Relaxed point defects in Ag3AsS4 (Pmn21)

Each is one defect in a periodic cell, named by the atoms that it adds and removes. Nearby atoms may have rearranged, and its site needn't be the most stable one. Unless it was free, the lattice is the bulk crystal's, which may come from another functional.

One interstitial Ag atom (Ag19As6S24, charge +1), loosely relaxed in r2SCAN:
49
Lattice="0 6.9903 -6.613 7.8169 0 -6.613 -7.8169 -6.9903 -6.613" pbc="T T T"
As -0.114 -1.451 -16.693
S -0.021 0.589 -15.887
Ag 2.035 -1.712 -13.594
Ag 5.657 4.881 -13.586
Ag -2.323 -2.122 -13.52
As 3.952 1.347 -13.404
As -3.782 1.35 -13.434
Ag 0.179 0.856 -13.23
S -1.914 2.323 -12.816
S -2.159 -4.587 -12.738
S 2.122 2.395 -12.727
S -3.947 -0.58 -12.408
S -0.089 -1.464 -12.252
Ag 0.962 -5.52 -11.289
Ag 3.058 -3.851 -10.393
Ag 1.755 2.04 -10.276
Ag -1.9 2.176 -10.315
Ag -1.763 -4.825 -10.245
Ag 5.978 2.096 -10.248
As -0.08 -1.262 -10.06
Ag 3.785 -1.006 -9.889
Ag -4.064 -1.198 -9.801
Ag 3.758 5.846 -9.765
S -1.856 -2.385 -9.403
S 1.659 4.512 -9.392
S 5.902 4.524 -9.373
S -1.901 4.634 -9.446
S -6.155 -2.5 -9.316
S -0.134 0.763 -9.237
S 1.669 -2.246 -9.132
S -3.845 -5.711 -9.005
S -3.931 1.23 -8.988
S 3.848 1.37 -8.962
Ag 2.338 4.873 -7.001
Ag -2.091 -2.193 -6.909
Ag 7.143 0.482 -6.811
As 3.836 1.34 -6.772
Ag 2.181 -2.104 -6.639
Ag -0.028 1.08 -6.63
S -5.438 -4.298 -6.178
S 2.069 2.432 -6.066
S -2.113 2.461 -6.106
S -3.812 -0.641 -5.889
S 3.99 -0.627 -5.813
S -0.035 -1.284 -5.668
S 0.077 5.423 -5.66
Ag 1.864 2.063 -3.595
As -0.072 -1.308 -3.491
S -0.036 0.703 -2.618

One interstitial Ag atom (Ag19As6S24, charge -1), loosely relaxed in r2SCAN:
49
Lattice="0 6.9903 -6.613 7.8169 0 -6.613 -7.8169 -6.9903 -6.613" pbc="T T T"
Ag 1.743 2.068 -17.05
As -0.204 -1.278 -16.611
S -2.172 -2.026 -15.949
S 0.068 0.73 -15.766
Ag 2.36 -2.115 -13.611
As -3.858 1.162 -13.59
Ag 5.646 4.867 -13.614
Ag -1.957 -2.03 -13.45
Ag 0.191 -6.052 -13.259
As 3.938 1.503 -13.338
Ag -0.047 1.184 -13.065
S -2.012 -4.682 -12.9
S -2.16 2.513 -12.869
S 3.964 -0.552 -12.59
S 2.126 2.518 -12.594
S 0.178 -1.236 -12.316
S -3.93 -1.497 -12.041
Ag -1.555 2.105 -10.517
Ag -1.572 -4.849 -10.434
Ag -3.81 0.094 -10.311
Ag -4.254 -2.867 -10.069
As 0.127 -1.256 -10.126
Ag 1.777 2.3 -10.094
Ag 5.932 2.495 -10.064
Ag 3.695 6.464 -10.101
Ag 4 -1.089 -9.961
S 1.917 -2.382 -9.485
S -1.569 -2.405 -9.416
S -1.738 4.556 -9.448
S 1.814 4.813 -9.391
S -3.869 -5.182 -9.189
S -0.003 0.742 -9.181
S -6.683 -2.732 -9.078
S 3.909 1.296 -9.079
S -3.846 1.959 -8.877
Ag -2.227 -2.072 -7.048
Ag 1.994 -2.105 -6.999
Ag 1.993 5.175 -6.969
As 3.934 1.334 -6.889
Ag -0.007 1.08 -6.536
S 2.113 2.442 -6.317
S -5.618 -4.571 -6.239
S 3.856 -0.679 -6.04
S -2.061 2.501 -5.979
S -0.076 -1.312 -5.706
S -0.121 5.633 -5.583
Ag 1.706 1.881 -3.94
As -0.042 -1.235 -3.516
S -0.113 0.775 -2.654

One interstitial Ag atom (Ag19As6S24, atomic moments summing to 0.7 μB), loosely relaxed in r2SCAN:
49
Lattice="0 6.9903 -6.613 7.8169 0 -6.613 -7.8169 -6.9903 -6.613" pbc="T T T"
Ag 1.76 1.753 -17.062
As -0.035 -1.319 -16.757
S -0.105 0.683 -15.859
Ag -2.211 -2.195 -13.623
Ag 2.041 -1.908 -13.634
Ag 5.652 4.767 -13.598
As 3.952 1.171 -13.486
As -3.866 1.276 -13.524
Ag 0.187 0.882 -13.244
Ag 0.078 -5.898 -13.069
S -2.004 2.292 -12.912
S -2.073 -4.574 -12.675
S 2.174 2.335 -12.725
S -3.926 -0.699 -12.607
S -0.095 -1.441 -12.268
S 3.917 -0.943 -12.295
Ag -1.539 2.039 -10.467
Ag 1.833 2.026 -10.265
Ag 6.304 2.072 -10.326
Ag -1.838 -4.701 -10.179
As -0.112 -1.336 -10.071
Ag -4.016 -0.692 -9.995
Ag 3.913 5.867 -9.934
Ag 3.274 -0.65 -9.781
S -5.999 -2.303 -9.453
S 6.041 4.53 -9.464
S -1.987 -2.245 -9.389
S -1.698 4.523 -9.426
S 1.853 4.519 -9.428
S 1.591 -2.542 -9.328
S 0.019 0.655 -9.162
S -3.831 1.692 -9.186
S -3.925 -5.71 -9.089
S 4.048 1.509 -8.951
Ag 2.238 -2.203 -6.901
Ag -2.06 -2.14 -6.878
Ag 2.06 4.821 -6.95
As 3.951 1.346 -6.763
Ag -0.02 1.056 -6.465
S -5.609 -4.524 -6.206
S -2.131 2.375 -6.1
S 2.128 2.391 -6.069
S 3.979 -0.678 -5.937
S 0.085 -1.359 -5.688
S -0.04 5.651 -5.722
Ag -3.891 -3.183 -4.174
Ag 1.722 2.158 -3.593
As 0.065 -1.363 -3.497
S 0.044 0.609 -2.51
